Relaxed structures: amorphous Si72B13Ba9Y6 oxide

A learned potential made each cell by melting and quenching, and DFT then relaxed it at 0 K.

A cell of the glass, with its volume free (B4Ba3O62Si25Y2), relaxed in r2SCAN+rVV10:
96
Lattice="11.2571 0 0 0 11.2571 0 0 0 11.2571" pbc="T T T"
O 5.344 8.385 0.056
O 5.401 10.977 0.105
B 8.291 2.297 0.293
Si 6.904 0.229 0.369
O 6.977 1.866 0.422
O 0.531 2.959 0.57
O 10.895 7.66 0.678
Si 4.734 9.664 0.843
O 3.142 9.835 0.875
Si 2.337 11.203 1.327
O 9.006 2.633 1.385
O 2.703 6.71 1.381
O 0.01 5.155 1.555
Si 10.618 6.583 1.839
O 7.386 10.967 1.816
Si 0.52 3.683 2.016
Y 4.113 2.818 2.056
O 9.032 6.395 2.119
O 0.956 10.821 2.081
O 3.239 0.856 2.325
O 5.254 9.6 2.378
O 7.669 8.557 2.541
O 2.008 3.794 2.665
Si 6.803 9.879 2.899
Si 9.245 2.397 2.967
O 4.571 4.884 2.971
O 10.754 3.065 3.149
Si 8.084 7.165 3.193
Y 2.559 5.911 3.283
O 0.108 6.956 3.258
O 9.289 0.876 3.513
O 5.577 2.113 3.635
O 6.767 6.331 3.565
Si 0.89 10.316 3.639
O 10.816 9.352 3.691
O 8.094 3.197 3.782
Si 5.537 5.469 4.134
O 2.21 9.63 4.152
Si 10.628 7.927 4.389
O 6.673 10.218 4.436
Si 6.677 2.834 4.543
O 9.055 7.488 4.484
O 0.335 0.335 4.577
Ba 4.17 11.108 4.702
Si 9.971 0.294 4.909
O 4.376 6.425 4.901
O 6.085 4.272 5.067
O 1.444 5.333 5.135
O 9.425 10.312 5.686
O 0.085 7.591 5.799
O 9.761 1.61 5.939
O 7.095 1.978 5.889
Ba 0.844 2.874 5.941
Si 1.088 6.398 6.278
Si 4.076 6.882 6.454
O 2.498 1.216 6.598
O 6.955 6.715 6.56
Ba 7.548 9.122 6.612
O 2.494 7.068 6.738
O 4.669 8.392 6.681
Si 8.423 1.952 6.811
O 3.568 10.293 7.342
O 8.87 3.385 7.422
O 0.381 5.569 7.493
O 4.676 5.809 7.491
B 4.121 9.135 7.732
Si 6.288 6.035 7.812
Si 2.642 0.289 7.877
O 8.178 0.914 8.042
B 8.268 4.483 7.967
O 6.928 4.568 8.176
O 9.057 5.552 8.276
O 1.27 10.909 8.501
Si 10.588 5.693 8.74
O 4.251 8.735 9.014
O 3.519 0.96 9.071
O 6.304 7.038 9.147
O 10.395 0.325 9.261
B 0.192 10.695 9.303
O 10.647 7.164 9.381
Si 8.88 0.785 9.515
O 1.692 2.706 9.536
O 10.912 4.45 9.724
Si 5.011 7.607 9.938
O 0.042 9.592 10.104
Si 2.849 1.772 10.301
O 8.901 2.209 10.319
O 4.043 6.384 10.312
O 1.759 7.587 10.338
O 7.941 11.051 10.419
Si 0.932 3.787 10.47
Si 0.225 8.042 10.462
O 1.945 4.982 10.799
Si 2.618 6.417 11.081
O 1.999 0.692 11.189
O 3.822 2.625 11.226

A cell of the glass, with its volume free (B5Ba3O65Si25Y3), relaxed in r2SCAN+rVV10:
101
Lattice="11.4501 0 0 0 11.4501 0 0 0 11.4501" pbc="T T T"
Si 10.782 2.9 0.042
O 8.813 11.265 0.099
O 2.447 4.584 0.475
Si 6.458 1.619 0.607
O 3.544 7.135 0.636
O 5.668 3.085 0.661
O 11.046 8.287 0.769
O 11.366 4.204 0.891
Si 5.125 6.889 0.925
Si 9.503 7.685 0.897
O 10.374 1.766 1.114
O 5.388 0.604 1.399
Si 9.131 0.731 1.404
O 7.77 1.694 1.526
O 9.541 6.221 1.585
Si 1.34 4.299 1.664
O 5.117 5.47 1.676
O 5.76 8.13 1.715
Si 5.998 4.146 1.841
O 7.565 4.503 1.781
O 8.678 8.665 1.915
O 6.783 10.159 2.31
O 1.498 2.915 2.521
Si 8.377 5.665 2.575
Si 7.123 8.503 2.671
O 9.44 11.384 2.733
O 1.709 5.454 2.773
Si 5.726 11.252 2.798
O 7.366 6.842 2.927
Y 10.529 9.627 3.11
O 5.487 3.459 3.197
O 4.397 10.524 3.448
O 0.841 10.672 3.448
B 1.065 2.83 3.846
O 6.23 0.837 3.947
O 8.888 5.025 3.975
O 11.087 7.781 4.114
O 0.325 1.778 4.287
Si 2.169 5.181 4.335
O 7.144 8.849 4.286
Si 1.026 0.355 4.531
O 2.63 0.727 4.574
O 3.765 4.893 4.617
O 1.375 3.814 4.744
Si 5.122 4.008 4.671
Si 3.627 10.94 4.809
Si 8.013 4.499 5.234
O 6.423 4.862 5.178
O 1.686 6.412 5.24
O 8.223 2.916 5.302
O 9.426 9.832 5.315
Si 5.777 1.194 5.46
Si 0.308 7.281 5.456
Si 8.13 8.791 5.537
O 5.038 2.65 5.576
O 2.891 9.738 5.638
O 9.522 0.727 5.808
O 8.623 7.291 5.776
O 4.723 0.031 5.903
O 0.702 11.156 6.033
B 9.4 6.311 6.304
O 10.742 6.332 6.348
B 9.49 10.891 6.258
Si 8.438 1.772 6.416
O 6.977 1.04 6.507
O 0.723 8.494 6.471
O 8.692 5.115 6.602
Si 1.521 9.865 6.597
O 7.343 9.439 6.771
Ba 4.926 9.252 7.621
O 9.302 10.643 7.58
O 8.715 2.314 7.902
B 8.164 9.685 8.003
O 2.042 10.05 8.112
O 5.296 6.983 8.349
O 8.692 8.405 8.364
Y 8.348 4.224 9.02
O 7.432 10.384 8.967
O 9.428 5.993 9.117
O 6.174 4.595 9.392
Si 9.466 7.542 9.432
Y 8.859 0.609 9.534
Si 5.342 5.981 9.549
O 10.983 8.125 9.596
O 11.035 0.503 9.651
Si 2.399 10.434 9.683
O 1.986 0.565 9.938
O 3.971 10.273 9.853
O 3.752 5.506 10.001
B 0.672 1.109 10.069
Ba 3.929 2.686 10.139
O 6.551 1.268 10.505
O 9.531 3.136 10.496
O 0.7 2.373 10.685
O 1.523 9.469 10.686
O 1.374 6.781 10.82
Si 0.551 8.195 10.829
O 5.867 6.784 10.932
O 8.767 7.773 10.927
Ba 6.312 9.885 11.081
Si 2.751 6.032 11.192

A cell of the glass, with its volume free (B5Ba3O64Si26Y), relaxed in r2SCAN+rVV10:
99
Lattice="10.9336 0 0 0 10.9336 0 0 0 10.9336" pbc="T T T"
Si 9.482 1.125 0.102
O 2.966 4.791 0.102
Si 0.704 7.547 0.406
Si 1.567 1.801 0.532
Si 5.425 1.895 0.476
Si 7.77 3.508 0.499
O 4.128 2.786 0.632
O 2.342 7.362 0.615
O 2.445 0.43 0.692
O 0.01 1.532 0.73
O 7.818 6.778 0.736
O 10.568 6.378 0.877
O 5.08 0.482 1.228
O 6.71 2.538 1.25
O 0.243 8.92 1.167
O 8.655 0.455 1.364
O 8.788 4.421 1.407
Si 3.276 3.959 1.538
Si 9.095 6.013 1.469
O 1.973 2.87 1.709
Si 3.609 0.1 1.782
O 3.684 9.466 2.19
O 2.327 5.111 2.449
O 4.634 4.185 2.527
B 8.729 0.731 2.714
Si 0.437 8.936 2.793
O 4.038 7.07 2.9
O 1.36 7.621 3.006
O 9.32 6.218 3.061
O 3.194 0.841 3.179
Si 2.529 6.507 3.19
O 9.489 1.635 3.3
Si 4.432 8.58 3.319
O 5.99 9.007 3.412
O 1.074 10.282 3.384
Ba 0.066 3.696 3.493
O 9.936 8.704 3.548
O 7.939 10.831 3.566
Si 5.299 4.053 3.979
Si 1.958 0.471 4.161
O 6.902 4.284 4.212
Si 9.486 7.3 4.247
Si 6.779 10.095 4.342
O 4.938 2.591 4.618
O 1.121 1.639 4.808
O 2.253 6.173 4.765
O 3.889 8.698 4.837
O 5.789 0.232 5.038
O 4.598 5.108 4.979
O 8.052 7.168 4.977
O 9.346 3.737 5.403
O 10.582 6.933 5.356
Si 7.799 3.901 5.561
Si 3.102 5.096 5.607
O 7.375 9.292 5.644
O 2.661 10.807 5.573
Si 5.755 1.704 5.682
O 2.366 3.707 5.746
O 1.401 8.538 5.72
B 7.306 7.933 5.807
Ba 9.635 0.991 5.874
Si 2.853 9.212 5.94
O 7.205 2.374 5.969
B 0.677 7.444 6.11
O 7.441 4.9 6.825
O 6.57 7.39 6.822
Y 2.458 1.905 6.891
O 4.928 1.733 7.105
O 3.37 5.738 7.055
O 0.897 6.827 7.293
O 3.435 9.077 7.424
O 10.406 9.877 7.445
O 0.752 0.952 7.633
Si 6.657 5.999 7.679
B 4.04 5.002 7.971
B 0.47 10.576 8.009
O 5.326 5.283 8.248
O 6.366 10.661 8.163
Si 5.31 0.819 8.507
O 3.436 3.873 8.539
O 3.707 0.391 8.729
Si 1.359 6.536 8.776
Ba 8.375 9.28 8.842
Si 3.04 9.835 8.83
O 1.445 9.965 8.877
O 1.129 4.966 9.146
O 7.255 6.584 9.113
O 2.944 6.778 9.161
O 0.469 7.511 9.734
O 9.56 0.167 9.806
O 5.709 1.708 9.816
Si 2.334 4.045 9.755
O 1.798 2.544 10.02
O 3.746 9.027 10.061
Si 3.609 7.45 10.485
O 8.745 2.554 10.591
Si 6.657 6.209 10.61
O 6.785 4.597 10.694
O 5.138 6.859 10.815

A cell of the glass, with its volume free (B4Ba4O63Si25Y2), relaxed in r2SCAN+rVV10:
98
Lattice="11.37 0 0 0 11.37 0 0 0 11.37" pbc="T T T"
O 6.899 6.898 0.144
Si 4.189 3.759 0.217
B 2.127 0.227 0.261
O 4.165 8.482 0.289
O 2.188 10.237 0.395
Si 8.116 5.873 0.526
Si 6.945 10.56 0.54
O 0.474 7.583 0.645
O 9.455 6.702 0.778
Si 9.927 10.335 0.938
O 7.066 2.513 0.991
O 0.437 2.975 1.017
O 10.937 0.161 1.098
O 5.367 4.476 1.055
O 8.404 10.938 1.148
O 2.93 3.539 1.182
O 2.232 0.989 1.397
Si 10.537 7.574 1.591
Si 1.792 2.527 1.731
O 7.807 4.912 1.792
Y 5.545 7.856 1.818
O 5.897 10.421 1.781
Si 6.594 3.824 1.948
O 10.205 9.115 2.003
Ba 9.543 2.075 2.105
O 7.517 7.787 2.75
O 4.464 6.41 2.953
O 10.889 6.849 2.984
Ba 1.12 10.838 3.312
O 1.73 2.409 3.373
O 6.456 3.341 3.42
Si 5.84 10.774 3.415
O 1.916 6.027 3.674
O 7.264 0.179 3.794
O 4.656 0.338 3.839
O 9.952 0.275 3.88
Si 3.508 5.795 4.034
O 5.919 9.255 4.046
Si 0.641 6.897 4.115
O 3.489 4.147 4.232
Si 7.343 8.308 4.262
O 1.198 8.368 4.508
Si 8.644 11.032 4.547
Si 2.252 3.206 4.701
O 8.532 9.426 4.687
Ba 5.713 2.063 5.333
O 0.893 3.866 5.288
O 11.275 6.293 5.443
O 3.807 6.363 5.531
O 7.279 7.296 5.465
O 2.122 10.54 5.613
O 2.884 2.334 5.925
O 8.469 0.374 6.043
Si 1.594 9.117 5.961
Si 0.499 5.051 6.314
B 9.513 1.063 6.609
O 0.096 9.219 6.674
O 9.352 2.406 6.797
Si 3.046 6.625 6.925
O 2.487 8.131 6.903
O 10.687 0.467 6.954
O 1.804 5.579 7.075
Ba 8.973 7.344 7.187
O 10.656 4.675 7.282
Si 2.933 2.504 7.573
Si 11.199 10.482 7.66
O 4.194 3.563 7.837
Si 9.698 3.522 7.924
O 3.386 1.025 8.102
O 8.279 4.351 8.071
O 3.986 6.245 8.185
O 1.623 3.001 8.288
O 1.165 10.829 8.484
O 9.996 9.942 8.617
Si 4.438 4.846 8.841
Si 2.56 0.02 9.064
O 6.006 4.987 9.18
O 10.231 3.01 9.324
Si 7.407 4.238 9.425
O 7.913 7.745 9.467
O 10.907 7.931 9.508
O 3.499 10.176 9.57
O 7.073 2.665 9.72
B 10.23 9.109 9.697
O 2.068 8.058 10.091
Y 0.734 3.566 10.173
O 0.741 5.665 10.154
O 3.664 4.567 10.27
O 2.103 0.889 10.418
Si 0.722 7.225 10.436
O 8.266 4.862 10.635
B 7.282 7.962 10.574
Si 3.041 9.153 10.791
O 6.511 0.366 10.891
O 9.865 9.543 10.911
Si 6.365 1.952 10.99
O 4.787 2.342 11.048
O 6.903 9.169 11.15

A cell of the glass, with its volume free (B5Ba3O65Si25Y3), relaxed in r2SCAN+rVV10:
101
Lattice="11.2974 0 0 0 11.2974 0 0 0 11.2974" pbc="T T T"
Si 8.831 0.646 0.099
Si 1.358 4.845 0.051
O 9.433 8.308 0.265
O 7.581 6.011 0.39
O 1.825 3.422 0.508
O 0.485 8.717 0.462
B 5.005 0.722 0.62
O 5.379 9.022 0.841
O 7.886 10.851 0.827
O 5.284 2.052 0.852
Si 1.477 9.874 0.945
O 1.701 6.035 1.135
Y 7.499 8.748 1.108
O 3.008 9.371 1.081
B 4.335 9.787 1.131
O 9.226 1.583 1.365
O 4.522 11.157 1.555
Si 7.358 5.508 1.918
O 6.592 4.101 1.954
Ba 0.42 2.273 2.179
Si 5.594 2.843 2.232
O 0.944 10.541 2.346
O 6.416 6.778 2.389
O 8.717 5.609 2.743
Si 1.329 6.183 2.68
O 4.221 3.427 2.906
O 11.028 6.073 2.889
Y 8.011 0.607 2.967
B 10.013 5.14 3.061
O 7.511 9.669 3.236
O 6.189 1.786 3.289
O 1.812 7.582 3.314
O 2.186 5.046 3.482
O 10.208 3.948 3.603
O 4.409 8.219 3.588
Si 5.542 7.076 3.74
O 2.246 1.034 3.781
Si 1.454 10.946 3.854
Si 3.645 4.554 3.973
O 4.797 5.705 4.121
Si 2.912 8.28 4.249
O 2.457 9.796 4.403
O 9.352 0.882 4.602
Si 7.453 9.056 4.72
Y 4.097 1.706 4.849
O 6.688 7.607 4.765
O 0.13 11.054 4.769
O 9.003 8.969 5.232
O 3.471 3.76 5.321
B 10.343 0.369 5.36
O 3.029 7.532 5.704
O 6.628 10.011 5.743
O 5.848 1.999 6.108
Ba 9.6 4.114 6.157
O 4.223 10.946 6.205
O 9.164 6.72 6.611
Si 9.583 8.346 6.595
O 2.815 1.633 6.713
O 0.236 2.686 6.704
O 10.287 0.408 6.775
O 11.133 8.616 6.829
Si 5.479 10.121 6.857
O 1.711 10.46 6.99
Si 2.954 0.154 7.207
Si 3.497 7.745 7.252
O 4.786 8.721 7.303
O 5.262 4.232 7.438
O 6.629 6.548 7.408
Si 5.916 2.732 7.486
Si 10.928 1.608 7.688
Ba 2.221 3.975 7.652
O 8.501 8.621 7.839
Si 0.989 9.253 7.784
O 4.034 6.366 7.934
Si 8.105 7.026 7.858
O 7.466 2.96 7.959
O 11.076 5.301 8.128
Si 5.477 5.656 8.137
O 2.174 8.175 8.076
O 6.015 10.861 8.198
O 9.795 2.399 8.59
O 5.164 2.019 8.746
O 3.498 11.264 8.731
O 0.628 1.07 8.883
Si 5.005 0.455 9.13
O 0.311 9.818 9.118
O 8.426 6.31 9.248
Si 8.364 2.616 9.274
Si 0.087 5.828 9.586
O 6.001 5.419 9.663
O 1.755 5.499 9.871
O 10.984 7.352 9.975
Si 0.306 11.194 9.968
O 7.966 1.361 10.195
O 8.205 3.908 10.242
Si 7.543 5.363 10.217
O 10.156 0.078 10.649
O 5.23 0.209 10.671
O 11.018 4.928 10.96
B 10.681 8.119 11.111
O 1.402 11.121 11.158

A cell of the glass, with its volume free (B4Ba3O64Si26Y2), relaxed in r2SCAN+rVV10:
99
Lattice="11.4958 0 0 0 11.4958 0 0 0 11.4958" pbc="T T T"
O 1.12 11.086 0.232
O 6.771 1.287 0.311
O 0.274 1.988 0.273
O 11.358 4.57 0.33
O 10.847 9.218 0.493
Si 1.571 1.096 0.557
O 2.043 8.807 0.611
Si 0.759 9.736 1.032
O 9.741 6.917 1.078
B 7.141 0.32 1.2
O 3.679 6.411 1.159
O 6.431 10.624 1.25
Si 0.355 4.923 1.862
O 1.243 6.268 1.916
O 8.213 0.517 2.032
O 1.977 1.235 2.104
O 6.478 5.495 2.081
O 1.13 3.646 2.414
O 6.452 8.179 2.381
O 3.804 3.042 2.453
Si 2.75 6.567 2.497
Si 6.157 9.747 2.619
O 0.674 9.967 2.616
Si 9.866 6.739 2.692
O 10.559 5.267 2.82
Si 2.34 2.646 2.875
Si 6.852 6.722 3.014
O 4.624 9.963 3.049
O 2.776 8.092 3.091
O 8.424 6.752 3.399
O 10.689 7.937 3.38
Si 8.464 11.308 3.491
Y 5.033 4.294 3.644
O 3.293 5.603 3.6
O 9.827 10.476 3.598
Si 11.096 9.452 3.724
O 7.177 10.348 3.749
Si 3.654 9.066 4.014
O 6.541 2.742 4.079
O 6.063 6.473 4.449
O 2.08 2.519 4.493
O 8.555 1 4.603
O 2.778 10.042 4.92
O 4.62 8.271 5.039
Si 7.517 2.179 5.139
O 0.232 9.538 5.189
B 5.412 7.247 5.403
O 1.268 4.761 5.506
O 4.011 3.986 5.622
Ba 11.062 1.948 5.73
Si 2.489 3.613 5.66
O 8.515 3.264 5.822
Si 1.495 10.333 5.866
O 1.195 0.327 6.15
O 6.738 1.416 6.417
Si 0.375 5.509 6.629
O 10.417 4.728 6.673
O 7.82 5.666 6.721
O 5.591 7.022 6.73
O 0.232 7.066 6.807
Si 8.833 4.435 6.906
B 6.753 0.265 6.988
O 1.989 2.95 7.132
O 1.808 9.605 7.363
O 6.734 10.656 7.53
Si 6.555 6.106 7.674
O 9.997 1.68 8.004
O 5.683 4.772 8.106
O 1.232 5.2 8.065
O 8.553 3.904 8.418
Si 1.909 3.772 8.531
B 2.325 10.144 8.489
O 2.939 11.343 8.723
Y 0.913 7.367 8.875
Si 9.095 2.45 9.013
O 6.999 6.872 8.989
O 3.409 3.805 9.151
O 7.719 1.621 9.43
Si 4.9 4.337 9.438
O 0.855 3.259 9.63
O 2.222 9.23 9.557
O 5.153 0.888 9.707
Ba 6.588 9.261 9.743
Si 3.664 0.385 10.1
O 10.712 7.374 10.109
O 2.349 6.434 10.23
Si 6.386 1.771 10.317
O 5.856 3.299 10.283
O 9.785 3.017 10.414
O 4.872 5.559 10.506
O 4.278 8.078 10.812
Si 11.324 3.245 10.884
O 2.779 1.417 10.968
O 8.426 8.441 11.041
Si 3.101 9.177 10.961
O 3.919 10.563 11.032
Ba 7.738 5.566 11.126
Si 3.69 6.525 11.064
Si 9.927 8.035 11.345
